Relaxed surfaces of HgMg4S5 (I-4)

Miller indices refer to the conventional cell with roughly a = 9.0 Å, c = 5.7 Å. A slab's termination, or an adsorbate's site, needn't be the most stable one. Unless it was free, the lattice is the bulk crystal's, which may come from another functional.

A (210) slab (6 Hg, 24 Mg and 30 S atoms), relaxed in r2SCAN:
60
Lattice="5.713 0 0 0 20.1859 0 0 0 24.5665" pbc="T T F"
S 4.168 20.17 6.972
S 4.377 3.924 7.129
S 4.354 8.186 7.116
S 4.261 12.122 7.197
S 4.286 16.151 7.202
Mg 3.088 2 7.607
Mg 3.093 10.124 7.635
Mg 3.111 18.146 7.624
Hg 3.28 6.052 7.66
Mg 3.132 14.142 7.661
Hg 5.546 20.183 9.073
Mg 5.661 4.025 9.19
Mg 5.671 8.087 9.159
Mg 5.652 12.099 9.172
S 1.304 14.127 9.228
Mg 5.654 16.159 9.192
S 1.398 2.055 9.3
S 1.309 6.056 9.315
S 1.358 10.096 9.298
S 1.397 18.127 9.306
S 4.16 8.065 11.136
S 4.216 4.034 11.213
S 4.287 12.037 11.239
S 4.157 0.001 11.303
Mg 2.79 2.029 11.335
Mg 2.781 6.031 11.282
Mg 2.786 10.097 11.307
S 4.283 16.239 11.254
Hg 2.796 14.141 11.367
Mg 2.764 18.174 11.352
Mg 5.621 4.03 13.215
Hg 5.653 8.063 13.199
Mg 5.647 20.176 13.232
S 1.301 2.018 13.263
S 1.426 5.966 13.312
S 1.43 10.167 13.328
Mg 5.643 12.108 13.259
Mg 5.637 16.174 13.285
S 1.303 14.139 13.431
S 1.359 18.17 13.353
S 4.253 4.078 15.26
S 4.16 8.077 15.339
S 4.215 12.108 15.269
S 4.166 16.149 15.251
S 4.254 20.149 15.266
Mg 2.797 6.046 15.374
Mg 2.796 10.105 15.394
Mg 2.814 14.117 15.408
Mg 2.805 18.18 15.377
Hg 2.689 2.021 15.494
Mg 0.255 4.058 16.943
Mg 0.275 8.062 16.905
Mg 0.236 12.081 16.932
Hg 0.423 16.152 16.907
Mg 0.232 0.019 16.959
S 1.429 6.053 17.364
S 1.404 10.082 17.369
S 1.52 18.28 17.438
S 1.497 14.019 17.451
S 1.311 2.035 17.595

A (132) slab (6 Hg, 24 Mg and 30 S atoms), relaxed in r2SCAN with the first 20 atoms held:
60
Lattice="6.9933 0 0 -2.3262 16.4851 0 0 0 24.5801" pbc="T T F"
S 1.124 4.149 11.198
Mg 5.818 3.309 11.27
Mg 1.157 6.596 11.299
S 3.493 7.321 11.279
Hg 3.5 9.892 11.283
S -1.069 10.749 11.29
Mg -1.143 13.197 11.277
S 1.17 14.013 11.283
Mg 1.177 16.467 11.284
S 5.786 0.864 11.362
S 4.624 14.042 13.218
Mg 6.983 0.003 13.318
S 2.326 0.728 13.299
Hg 2.334 3.299 13.302
S 4.758 4.156 13.309
Mg 4.683 6.604 13.296
S 0.004 7.42 13.302
Mg 0.01 9.874 13.303
Mg 2.325 13.201 13.289
S 2.293 10.756 13.382
S 5.799 0.84 6.995
S 1.224 3.952 7.149
S 3.667 7.416 7.164
S -1.134 10.695 7.195
S 1.206 13.994 7.206
Mg 6.05 3.117 7.607
Mg 3.751 9.74 7.625
Mg -0.897 13.002 7.612
Mg 1.413 16.304 7.592
Hg 1.541 6.325 7.69
Hg 6.89 0.062 9.13
Mg 2.331 3.287 9.212
Mg 4.674 6.598 9.219
Mg -0.033 9.899 9.196
S 2.256 10.763 9.194
Mg 2.309 13.214 9.22
S 2.382 0.846 9.289
S 4.645 4.13 9.271
S -0.039 7.458 9.35
S 4.645 13.961 9.277
S 3.471 7.453 15.237
S 5.819 0.819 15.311
S -1.188 10.671 15.298
S 1.226 14.051 15.311
Mg 3.493 0.01 15.37
Mg 5.81 3.274 15.369
S 1.089 4.193 15.386
Mg 1.173 6.648 15.359
Mg 3.483 9.897 15.393
Hg -1.256 13.264 15.445
Mg 2.544 3.11 16.949
Hg 5.063 6.326 16.913
Mg 0.268 9.767 16.975
Mg 2.602 13.011 16.984
Mg -2.073 16.309 16.977
S 2.364 0.795 17.36
S 4.702 3.957 17.421
S 0.178 7.444 17.437
S 2.388 10.706 17.4
S 4.659 14.034 17.591

A (110) slab (4 Hg, 16 Mg and 20 S atoms), relaxed in r2SCAN with the first 14 atoms held:
40
Lattice="6.9933 0 0 2.3262 10.4294 0 0 0 27.0867" pbc="T T F"
S 3.497 0 11.644
S 1.163 5.215 11.644
Mg 4.65 2.072 12.273
Mg 2.316 7.287 12.273
S 6.986 1.629 12.847
S 4.652 6.844 12.847
Mg 1.169 3.661 13.543
Mg 5.829 8.876 13.543
S 3.453 3.042 14.177
S 8.112 8.257 14.177
Hg 0 0 14.836
Hg 4.66 5.215 14.836
S 7.084 4.667 15.495
S 4.75 9.882 15.495
S 2.776 4.643 7.315
S 4.639 0.36 7.58
Hg 4.465 6.11 8.004
Mg 3.741 2.507 8.216
Hg 6.687 1.2 8.253
S 6.336 7.044 9.016
S 1.588 1.97 9.334
Mg 2.191 4.373 9.707
Mg 6.97 9.333 9.713
S 4.558 3.626 10.335
S 2.279 8.831 10.347
Mg 5.832 5.687 11.003
Mg 1.153 0.307 11.16
Mg 3.509 1.521 16.116
Mg 8.157 6.766 16.205
S 5.845 1.128 16.809
S 3.527 6.229 16.996
Mg 7.143 3.237 17.326
Mg 4.664 8.438 17.565
S 2.427 2.612 18.034
S 6.908 7.704 18.041
Mg 8.274 9.564 18.225
Mg 4.123 4.296 18.45
S 3.339 9.601 19.371
Mg 0.756 1.521 19.451
S 6.131 3.433 19.489

A (310) slab (8 Hg, 32 Mg and 40 S atoms), relaxed in r2SCAN with the first 30 atoms held:
80
Lattice="11.426 0 0 2.8565 14.2736 0 0 0 25.7388" pbc="T T F"
S 4.223 11.719 10.948
S 9.936 11.719 10.948
Mg 2.849 9.705 11.177
Mg 8.562 9.705 11.177
S 4.346 7.783 11.428
S 10.059 7.783 11.428
Hg 2.857 5.709 11.729
Hg 8.57 5.709 11.729
S 4.346 3.636 12.029
S 10.059 3.636 12.029
Mg 2.849 1.714 12.281
Mg 8.562 1.714 12.281
S 7.08 13.973 12.51
S 12.793 13.973 12.51
Mg 5.721 11.971 12.869
Mg 11.434 11.971 12.869
S 7.141 9.991 13.156
S 12.854 9.991 13.156
Mg 5.721 8.012 13.443
Mg 11.434 8.012 13.443
S 1.367 6.01 13.803
S 7.08 6.01 13.803
Mg 5.705 3.995 14.031
Mg 11.418 3.995 14.031
S 1.49 2.074 14.283
S 7.203 2.074 14.283
Hg 0 0 14.584
Hg 5.713 0 14.584
S 4.346 12.2 14.884
S 10.059 12.2 14.884
S 10.793 7.155 7.242
S 3.998 7.121 7.354
Mg 1.74 7.857 7.354
S 4.431 3.102 8.026
S 10.101 3.237 7.967
Mg 9.237 5.451 8.005
Mg 3.203 5.074 8.191
S 13.054 13.609 8.426
S 7.293 13.524 8.488
Mg 3.189 1.235 8.724
Mg 8.905 1.337 8.656
S 7.267 9.283 9.146
S 12.899 9.464 9.176
Mg 5.59 7.542 9.264
Hg 6.241 11.463 9.276
Hg 11.779 11.751 9.274
S 7.203 5.553 9.485
Mg 11.382 7.569 9.521
S 1.353 5.476 9.706
Mg 5.828 3.52 9.963
Mg 11.425 3.454 9.972
S 1.411 1.465 10.318
S 7.158 1.461 10.307
Mg 2.893 13.719 10.542
Mg 8.569 13.745 10.541
Mg 2.877 10.261 15.185
Mg 8.55 10.277 15.185
S 4.246 8.233 15.367
S 9.927 8.25 15.357
Mg 2.981 6.177 15.774
Mg 8.584 6.235 15.772
S 10.009 4.245 15.967
Mg 8.529 2.211 16.206
S 4.392 4.14 16.158
Mg 2.768 2.17 16.461
Mg 6.077 12.521 16.531
Mg 11.698 12.421 16.585
S 4.309 0.319 16.707
S 9.941 0.255 16.662
Hg 11.887 8.48 16.939
Hg 6.204 8.417 17.018
S 7.298 10.614 17.231
S 13.055 10.631 17.249
Mg 11.788 4.657 17.561
Mg 6.324 4.257 17.731
S 7.337 6.412 17.845
S 1.696 6.554 17.815
Mg 10.304 1.918 18.402
S 1.151 2.596 18.375
S 7.93 2.602 18.491
